Relaxed surfaces of HfZr7 (P-6m2)

Miller indices refer to the conventional cell with roughly a = 6.5 Å, c = 5.2 Å. A slab's termination, or an adsorbate's site, needn't be the most stable one. Unless it was free, the lattice is the bulk crystal's, which may come from another functional.

A (10-10) slab (3 Hf and 21 Zr atoms), relaxed in r2SCAN with the first 8 atoms held:
24
Lattice="5.1398 0 0 0 6.4819 0 0 0 29.9656" pbc="T T F"
Zr 0 1.621 13.113
Zr 0 4.861 13.113
Zr 2.57 0 14.049
Zr 2.57 3.241 14.058
Zr 0 0 15.921
Hf 0 3.241 15.921
Zr 2.57 1.628 16.852
Zr 2.57 4.854 16.852
Zr 0 1.677 7.627
Zr 0 4.805 7.627
Zr 2.57 0 8.528
Zr 2.57 3.241 8.462
Hf 0 0 10.308
Zr 0 3.241 10.331
Zr 2.57 1.614 11.246
Zr 2.57 4.868 11.246
Zr 0 1.628 18.714
Zr 0 4.854 18.714
Zr 2.57 0 19.641
Zr 2.57 3.241 19.702
Hf 0 0 21.456
Zr 0 3.241 21.476
Zr 2.57 1.517 22.346
Zr 2.57 4.965 22.346

A (11-20) slab (4 Hf and 28 Zr atoms), relaxed in r2SCAN with the first 16 atoms held:
32
Lattice="5.1398 0 0 0 11.227 0 0 0 26.3504" pbc="T T F"
Hf 0 0 10.741
Zr 2.57 3.742 10.741
Zr 0 5.614 10.741
Zr 2.57 9.364 10.741
Zr 2.57 0.931 12.354
Zr 0 2.806 12.362
Zr 2.57 6.545 12.369
Zr 0 8.42 12.361
Zr 0 0.001 13.982
Zr 2.57 3.751 13.982
Hf 0 5.613 13.982
Zr 2.57 9.356 13.982
Zr 2.57 0.931 15.609
Zr 0 2.806 15.602
Zr 2.57 6.545 15.595
Zr 0 8.42 15.603
Zr 0 0.119 7.65
Zr 2.57 9.197 7.631
Zr 2.57 3.623 7.652
Hf 0 5.734 7.687
Zr 0 2.751 9.145
Zr 2.57 6.588 9.141
Zr 0 8.382 9.147
Zr 2.57 0.968 9.15
Zr 2.57 3.787 17.212
Zr 0 5.568 17.192
Zr 2.57 9.417 17.187
Hf 0 11.192 17.181
Zr 2.57 0.782 18.689
Zr 0 2.92 18.698
Zr 2.57 6.433 18.692
Zr 0 8.575 18.695

A (10-11) slab (3 Hf and 21 Zr atoms), relaxed in r2SCAN with the first 8 atoms held:
24
Lattice="6.4819 0 0 3.241 7.6111 0 0 0 25.106" pbc="T T F"
Zr 3.241 3.47 11.291
Hf 6.482 3.471 11.291
Zr 3.241 6.586 11.923
Zr 6.482 6.58 11.928
Zr 1.621 1.401 13.186
Zr 4.861 1.401 13.186
Zr 4.869 4.519 13.815
Zr 8.095 4.519 13.815
Zr 6.482 7.377 7.7
Hf 3.241 7.411 7.753
Zr 3.241 3.046 8.158
Zr 6.482 3.041 8.182
Zr 4.87 5.481 9.445
Zr 8.094 5.481 9.445
Zr 1.611 1.098 9.969
Zr 4.871 1.098 9.969
Zr 3.241 6.883 15.145
Hf 6.482 6.942 15.117
Zr 3.241 2.517 15.671
Zr 6.482 2.476 15.688
Zr 4.897 4.977 16.925
Zr 8.066 4.977 16.925
Zr 1.651 0.586 17.411
Zr 4.831 0.586 17.411

A (20-21) slab (5 Hf and 35 Zr atoms), relaxed in r2SCAN with the first 8 atoms held:
40
Lattice="6.4819 0 0 3.241 11.7124 0 0 0 25.2683" pbc="T T F"
Zr 6.482 3.148 12.438
Zr 3.241 3.152 12.43
Zr 4.854 9.01 12.427
Zr 8.109 9.01 12.427
Hf 0 0 12.841
Zr 3.241 0 12.842
Zr 4.862 5.856 12.841
Zr 8.102 5.856 12.841
Zr 3.241 5.78 7.646
Zr 6.482 5.793 7.586
Zr 4.867 11.662 7.605
Zr 8.097 11.662 7.605
Zr 6.482 2.572 8.017
Zr 4.873 8.426 8.022
Zr 8.09 8.426 8.022
Hf 3.241 2.573 8.055
Zr 1.631 4.535 9.927
Zr 4.851 4.535 9.927
Zr 3.241 10.375 9.94
Zr 6.482 10.388 9.918
Zr 1.613 1.356 10.391
Zr 4.869 1.356 10.391
Hf 3.241 7.216 10.39
Zr 6.482 7.215 10.379
Zr 1.605 1.794 14.887
Zr 4.877 1.794 14.887
Zr 3.241 7.637 14.913
Zr 6.482 7.641 14.891
Zr 3.241 4.468 15.348
Hf 6.482 4.498 15.329
Zr 4.86 10.347 15.336
Zr 8.104 10.347 15.336
Zr 3.241 0.567 17.241
Zr 6.482 0.559 17.278
Zr 4.878 6.427 17.26
Zr 8.086 6.427 17.26
Hf 6.482 9.07 17.611
Zr 1.598 3.22 17.656
Zr 4.884 3.22 17.656
Zr 3.241 9.059 17.676

A (11-21) slab (4 Hf and 28 Zr atoms), relaxed in r2SCAN with the first 16 atoms held:
32
Lattice="8.2724 0 0 0.6539 8.2465 0 0 0 24.6016" pbc="T T F"
Zr 2.861 0.107 10.242
Zr 5.733 1.475 10.243
Zr 7.33 4.224 10.242
Zr 1.924 5.598 10.241
Zr 0.333 1.575 11.607
Hf 3.193 2.95 11.613
Zr 4.79 5.693 11.619
Zr 7.656 7.074 11.613
Zr 4.464 0.302 12.983
Zr 6.054 3.057 12.983
Zr 0.654 4.425 12.984
Zr 2.251 7.174 12.983
Zr 3.526 4.526 14.348
Zr 7.33 0.397 14.36
Zr 1.923 1.778 14.354
Hf 6.387 5.9 14.354
Zr 4.065 1.173 7.684
Zr 6.913 2.553 7.687
Zr 8.526 5.318 7.703
Zr 3.07 6.717 7.687
Zr 1.48 2.742 8.882
Zr 4.459 3.993 8.878
Zr 5.945 6.886 8.88
Hf 0.646 8.14 8.919
Zr 4.771 1.984 15.739
Zr 7.775 3.237 15.721
Zr 0.952 6.123 15.718
Zr 3.964 7.34 15.735
Hf 0.739 0.698 16.864
Zr 2.34 3.428 16.91
Zr 5.211 4.809 16.904
Zr 6.818 7.54 16.9

A (0001) slab (3 Hf and 21 Zr atoms), relaxed in r2SCAN with the first 8 atoms held:
24
Lattice="6.4819 0 0 -3.241 5.6135 0 0 0 27.8494" pbc="T T F"
Zr 0 1.863 12.64
Zr 3.241 1.871 12.64
Zr -1.628 4.682 12.64
Zr 1.628 4.682 12.64
Hf 0 0 15.21
Zr -1.62 2.807 15.21
Zr 1.62 2.807 15.21
Zr 0 5.613 15.21
Zr 0 1.83 7.613
Zr 3.241 1.871 7.552
Zr -1.656 4.698 7.613
Zr 1.656 4.698 7.613
Hf 0 0 10.047
Zr 3.241 0.003 9.997
Zr 1.623 2.805 9.997
Zr 4.859 2.805 9.997
Zr 0 1.864 17.822
Zr -1.626 4.681 17.822
Zr 1.626 4.681 17.822
Zr 3.241 1.871 17.883
Hf 0 0 20.207
Zr -1.591 2.824 20.268
Zr 1.591 2.824 20.268
Zr 0 5.579 20.268

A (30-31) slab (6 Hf and 42 Zr atoms), relaxed in r2SCAN with the first 16 atoms held:
48
Lattice="6.4819 0 0 3.241 16.4093 0 0 0 24.6716" pbc="T T F"
Zr 3.241 7.885 11.017
Zr 6.482 7.882 11.025
Zr 4.862 10.62 11.017
Zr 8.102 10.62 11.017
Zr 1.613 2.096 11.892
Zr 4.869 2.096 11.892
Zr 3.241 4.829 11.897
Hf 6.482 4.83 11.896
Zr 3.241 12.714 12.775
Zr 6.482 12.711 12.783
Zr 4.862 15.449 12.775
Zr 8.102 15.449 12.775
Zr 1.613 6.926 13.65
Zr 4.869 6.926 13.65
Zr 3.241 9.659 13.655
Hf 6.482 9.659 13.654
Zr 1.651 0.742 7.639
Zr 4.831 0.742 7.639
Zr 3.241 14.602 7.617
Zr 6.482 14.594 7.552
Zr 4.858 8.81 8.525
Zr 8.106 8.81 8.525
Hf 3.241 11.493 8.528
Zr 6.482 11.471 8.491
Zr 3.241 2.963 9.319
Zr 6.482 2.965 9.346
Zr 1.611 5.717 9.358
Zr 4.871 5.717 9.358
Zr 4.849 13.702 10.073
Zr 8.115 13.702 10.073
Hf 3.241 16.397 10.176
Zr 6.482 16.386 10.187
Zr 6.482 1.137 14.517
Zr 3.241 1.152 14.49
Zr 1.614 3.856 14.589
Zr 4.868 3.856 14.589
Zr 4.873 11.832 15.317
Zr 8.091 11.832 15.317
Zr 3.241 14.563 15.343
Hf 6.482 14.582 15.323
Zr 4.875 8.748 16.134
Zr 8.089 8.748 16.134
Zr 6.482 6.04 16.196
Zr 3.241 6.053 16.172
Zr 1.678 0.371 17.041
Zr 4.804 0.371 17.041
Hf 3.241 2.938 17.055
Zr 6.482 2.918 17.092

A (21-31) slab (6 Hf and 42 Zr atoms), relaxed in r2SCAN with the first 20 atoms held:
48
Lattice="8.2724 0 0 3.8473 11.5274 0 0 0 26.1134" pbc="T T F"
Zr 7.33 4.429 10.769
Zr 9.259 10.191 10.763
Zr 5.733 1.758 11.423
Zr 7.656 7.523 11.422
Zr 2.861 0.43 11.748
Zr 4.79 6.183 11.756
Hf 3.193 3.518 12.403
Zr 5.118 9.281 12.403
Zr 8.605 2.181 12.724
Zr 10.523 7.946 12.73
Zr 8.926 5.276 13.384
Zr 10.849 11.041 13.384
Zr 6.054 3.947 13.709
Zr 7.984 9.701 13.718
Zr 4.464 1.271 14.364
Hf 6.387 7.035 14.364
Zr 3.526 5.698 14.685
Zr 5.444 11.464 14.691
Zr 1.923 3.031 15.345
Zr 3.847 8.793 15.345
Zr 3.066 6.408 7.749
Zr 1.158 0.617 7.754
Zr 8.681 4.867 8.018
Zr 10.606 10.598 8.015
Zr 6.982 2.1 8.585
Hf 8.911 7.874 8.624
Zr 4.084 0.76 8.924
Zr 6.009 6.535 8.938
Zr 4.437 3.964 9.481
Zr 6.37 9.724 9.467
Zr 1.569 2.737 9.817
Zr 3.493 8.522 9.804
Hf 0.011 0.034 10.471
Zr 1.947 5.8 10.478
Zr 7.308 1.645 15.648
Zr 9.225 7.419 15.639
Zr 7.677 4.711 16.296
Hf 9.62 10.49 16.27
Zr 6.769 9.244 16.634
Zr 4.811 3.489 16.669
Zr 3.255 0.923 17.182
Zr 5.179 6.692 17.171
Zr 2.27 5.339 17.528
Zr 4.188 11.114 17.532
Hf 8.842 2.601 18.059
Zr 10.726 8.385 18.096
Zr 6.178 1.037 18.374
Zr 8.092 6.784 18.383

A (21-30) slab (5 Hf and 35 Zr atoms), relaxed in r2SCAN with the first 16 atoms held:
40
Lattice="5.1398 0 0 0 17.1495 0 0 0 24.9018" pbc="T T F"
Zr 0 3.062 10.684
Zr 0 11.638 10.683
Zr 2.57 1.22 11.031
Zr 2.57 9.8 11.037
Hf 0 6.125 11.744
Zr 0 14.699 11.743
Zr 2.57 4.295 12.096
Zr 2.57 12.859 12.105
Zr 0 0.613 12.805
Zr 0 9.187 12.806
Zr 2.57 7.344 13.152
Zr 2.57 15.925 13.158
Zr 0 3.674 13.865
Hf 0 12.25 13.866
Zr 2.57 1.835 14.227
Zr 2.57 10.42 14.218
Zr 0 2.489 7.681
Hf 0 11.09 7.72
Zr 2.57 0.459 8.033
Zr 2.57 9.065 8.029
Zr 0 5.46 8.615
Zr 0 14.042 8.601
Zr 2.57 3.621 8.929
Zr 2.57 12.209 8.928
Zr 0 8.534 9.677
Hf 0 17.119 9.687
Zr 2.57 6.762 9.983
Zr 2.57 15.36 9.981
Zr 0 6.695 14.925
Zr 0 15.261 14.93
Zr 2.57 4.923 15.239
Zr 2.57 13.483 15.221
Hf 0 1.261 15.929
Zr 0 9.847 15.955
Zr 2.57 8.009 16.298
Zr 2.57 16.604 16.292
Zr 0 4.395 16.879
Zr 0 12.982 16.874
Zr 2.57 2.365 17.223
Zr 2.57 10.949 17.24

A (10-12) slab (5 Hf and 35 Zr atoms), relaxed in r2SCAN with the first 16 atoms held:
40
Lattice="6.4819 0 0 0 12.3476 0 0 0 25.9028" pbc="T T F"
Zr 0 7.243 11.005
Hf 3.241 7.244 11.005
Zr 1.613 0.223 11.393
Zr 4.869 0.223 11.393
Zr 1.62 4.692 12.173
Zr 4.862 4.692 12.173
Zr 0 10.015 12.563
Zr 3.241 10.007 12.566
Hf 0 2.139 13.342
Zr 3.241 2.139 13.342
Zr 1.628 7.466 13.73
Zr 4.854 7.466 13.73
Zr 1.621 11.935 14.51
Zr 4.861 11.935 14.51
Zr 0 4.903 14.903
Zr 3.241 4.911 14.9
Zr 1.603 2.472 7.705
Zr 4.879 2.472 7.705
Zr 3.241 7.947 8.041
Zr 0 7.975 8.013
Hf 0 0.049 8.722
Zr 3.241 0.057 8.694
Zr 1.624 5.414 9.083
Zr 4.857 5.414 9.083
Zr 1.608 9.788 9.859
Zr 4.874 9.788 9.859
Zr 0 2.805 10.222
Zr 3.241 2.826 10.202
Zr 0 9.33 15.703
Hf 3.241 9.35 15.676
Zr 1.619 2.359 16.042
Zr 4.863 2.359 16.042
Zr 1.626 6.753 16.818
Zr 4.856 6.753 16.818
Zr 0 12.084 17.224
Zr 3.241 12.072 17.219
Hf 0 4.228 17.838
Zr 3.241 4.201 17.886
Zr 1.646 9.644 18.203
Zr 4.836 9.644 18.203

A (11-22) slab (6 Hf and 42 Zr atoms), relaxed in r2SCAN:
48
Lattice="8.2724 0 0 0 11.227 0 0 0 27.0811" pbc="T T F"
Zr 2.797 1.016 7.719
Zr 6.892 2.71 7.721
Zr 5.667 0.054 8.647
Zr 1.577 3.664 8.623
Hf 5.606 5.425 8.636
Zr 1.489 9.541 8.566
Zr 0.318 0.973 9.537
Zr 4.321 8.395 9.546
Zr 4.466 2.761 9.573
Zr 0.205 6.576 9.572
Zr 7.382 3.836 10.533
Zr 3.119 5.579 10.497
Zr 7.281 9.377 10.463
Hf 3.189 11.156 10.534
Zr 6.006 6.547 11.417
Zr 1.889 8.43 11.422
Zr 6.083 0.959 11.568
Zr 1.953 2.776 11.566
Hf 0.631 5.656 12.526
Zr 4.794 9.342 12.496
Zr 0.647 0.012 12.576
Zr 4.793 3.749 12.584
Zr 3.498 6.531 13.526
Zr 7.651 8.431 13.5
Zr 3.543 0.917 13.555
Zr 7.662 2.817 13.581
Zr 6.394 5.626 14.505
Zr 2.247 9.363 14.497
Hf 6.41 0.043 14.555
Zr 2.247 3.728 14.585
Zr 0.958 6.573 15.513
Zr 5.088 8.389 15.515
Zr 1.035 0.933 15.664
Zr 5.151 2.816 15.659
Hf 3.851 5.543 16.547
Zr 7.931 9.449 16.548
Zr 8.033 3.764 16.618
Zr 3.922 11.192 16.584
Zr 6.835 0.962 17.509
Zr 2.719 2.782 17.535
Zr 6.723 6.586 17.544
Zr 2.574 8.375 17.508
Zr 1.374 5.667 18.435
Hf 1.434 11.039 18.445
Zr 5.551 3.928 18.515
Zr 5.464 9.277 18.458
Zr 4.244 6.63 19.363
Zr 0.149 8.324 19.36

A (10-13) slab (7 Hf and 49 Zr atoms), relaxed in r2SCAN with the first 24 atoms held:
56
Lattice="6.4819 0 0 3.241 17.6074 0 0 0 25.923" pbc="T T F"
Hf 3.241 6.869 10.777
Zr 6.482 6.869 10.777
Zr 3.241 14.778 11.05
Zr 6.482 14.77 11.053
Zr 1.62 4.185 11.596
Zr 4.862 4.185 11.596
Zr 4.869 12.098 11.868
Zr 8.095 12.098 11.868
Zr 3.241 1.5 12.416
Hf 6.482 1.5 12.416
Zr 3.241 9.401 12.691
Zr 6.482 9.409 12.689
Zr 4.862 16.424 13.235
Zr 8.102 16.424 13.235
Zr 1.628 6.729 13.507
Zr 4.854 6.729 13.507
Zr 3.241 13.738 14.055
Hf 6.482 13.739 14.055
Zr 3.241 4.04 14.328
Zr 6.482 4.032 14.33
Zr 4.861 11.055 14.874
Zr 8.103 11.055 14.874
Zr 1.613 1.36 15.146
Zr 4.869 1.36 15.146
Hf 3.241 17.522 7.74
Zr 6.482 17.52 7.692
Zr 6.482 8.012 7.943
Zr 3.241 7.988 7.962
Zr 4.882 15.008 8.427
Zr 8.082 15.008 8.427
Zr 1.634 5.371 8.675
Zr 4.848 5.371 8.675
Zr 3.241 12.238 9.21
Hf 6.482 12.253 9.241
Zr 3.241 2.57 9.456
Zr 6.482 2.556 9.494
Zr 4.866 9.566 9.981
Zr 8.097 9.566 9.981
Zr 4.855 17.527 10.242
Zr 8.109 17.527 10.242
Hf 3.241 8.314 15.676
Zr 6.482 8.303 15.698
Zr 6.482 16.263 15.936
Zr 3.241 16.262 15.961
Zr 1.624 5.66 16.448
Zr 4.857 5.66 16.448
Zr 4.889 13.582 16.699
Zr 8.075 13.582 16.699
Hf 6.482 2.875 17.226
Zr 3.241 2.87 17.256
Zr 3.241 10.793 17.501
Zr 6.482 10.812 17.509
Zr 1.607 0.266 17.977
Zr 4.875 0.266 17.977
Zr 1.644 8.282 18.223
Zr 4.838 8.282 18.223

A (11-21) slab (8 Hf and 56 Zr atoms), relaxed in r2SCAN:
64
Lattice="11.227 0 0 0 12.1525 0 0 0 25.9778" pbc="T T F"
Zr 11.21 2.812 7.84
Zr 0.922 5.863 7.829
Zr 0.945 11.916 7.822
Hf 11.226 8.913 7.871
Zr 9.513 0.476 8.888
Zr 2.634 3.567 8.902
Zr 9.527 6.596 8.903
Zr 2.655 9.665 8.912
Zr 3.648 0.504 8.979
Zr 8.563 3.53 8.978
Zr 3.62 6.591 8.96
Zr 8.501 9.609 8.991
Zr 6.606 1.358 10.198
Zr 5.569 4.416 10.187
Zr 6.574 7.458 10.194
Hf 5.565 10.49 10.222
Zr 1 1.4 10.397
Hf 11.179 4.443 10.385
Zr 0.993 7.476 10.391
Zr 11.153 10.506 10.411
Zr 3.811 2.142 11.572
Zr 9.387 2.099 11.568
Zr 2.821 5.144 11.572
Zr 8.364 5.159 11.574
Zr 3.799 8.215 11.579
Zr 9.341 8.159 11.576
Zr 2.804 11.239 11.587
Zr 8.356 11.243 11.598
Zr 6.511 3.003 12.869
Hf 5.659 6.033 12.851
Zr 6.488 9.062 12.853
Zr 5.656 12.117 12.869
Hf 0.045 0.043 13.127
Zr 0.898 3.074 13.108
Zr 0.042 6.112 13.109
Zr 0.874 9.167 13.125
Zr 2.751 0.917 14.404
Zr 8.435 0.933 14.406
Zr 9.424 3.934 14.405
Zr 3.773 3.977 14.41
Zr 2.743 6.986 14.38
Zr 8.418 6.99 14.391
Zr 9.413 10.014 14.399
Zr 3.727 10.069 14.402
Hf 5.565 1.633 15.593
Zr 6.613 4.677 15.581
Zr 5.54 7.722 15.567
Zr 6.607 10.753 15.587
Zr 11.183 1.66 15.79
Zr 0.993 4.718 15.779
Hf 11.178 7.738 15.755
Zr 0.961 10.77 15.784
Zr 2.949 2.546 16.999
Zr 9.261 5.572 16.999
Zr 2.887 8.62 16.986
Zr 9.233 11.638 17.017
Zr 8.248 2.509 17.075
Zr 3.899 5.6 17.089
Zr 8.268 8.563 17.066
Zr 3.914 11.632 17.075
Zr 6.535 0.213 18.149
Zr 5.597 3.264 18.137
Hf 5.612 9.316 18.107
Zr 6.559 6.313 18.155

A (0001) slab (6 Hf and 42 Zr atoms), relaxed in r2SCAN:
48
Lattice="6.4819 0 0 0 11.227 0 0 0 30.4193" pbc="T T F"
Zr 1.616 5.736 7.705
Zr 4.866 5.736 7.705
Zr 0 3.178 7.821
Zr 3.241 3.214 7.827
Zr 3.241 11.13 9.925
Zr 1.627 8.084 10.009
Zr 4.855 8.084 10.009
Hf 0 11.148 9.993
Zr 0 5.352 10.225
Hf 3.241 5.355 10.195
Zr 1.624 2.641 10.264
Zr 4.858 2.641 10.264
Zr 1.624 10.081 12.383
Zr 4.858 10.081 12.383
Zr 0 7.294 12.568
Zr 3.241 7.258 12.577
Zr 0 1.582 12.697
Zr 3.241 1.555 12.688
Zr 1.644 4.41 12.79
Zr 4.837 4.41 12.79
Zr 1.616 8.168 15.128
Zr 4.866 8.168 15.128
Hf 0 10.96 15.123
Zr 3.241 10.958 15.136
Zr 1.625 2.554 15.291
Zr 4.857 2.554 15.291
Zr 0 5.344 15.284
Hf 3.241 5.346 15.296
Zr 1.596 10.024 17.629
Zr 4.885 10.024 17.629
Zr 0 7.168 17.731
Zr 3.241 7.195 17.722
Zr 0 1.644 17.842
Zr 3.241 1.68 17.851
Zr 1.617 4.467 18.036
Zr 4.865 4.467 18.036
Zr 1.617 8.254 20.155
Zr 4.865 8.254 20.155
Hf 0 10.968 20.224
Zr 3.241 10.966 20.194
Zr 1.614 2.47 20.41
Zr 4.868 2.47 20.41
Hf 3.241 5.535 20.426
Zr 0 5.516 20.494
Zr 0 8.827 22.592
Zr 3.241 8.791 22.598
Zr 1.625 0.122 22.714
Zr 4.857 0.122 22.714
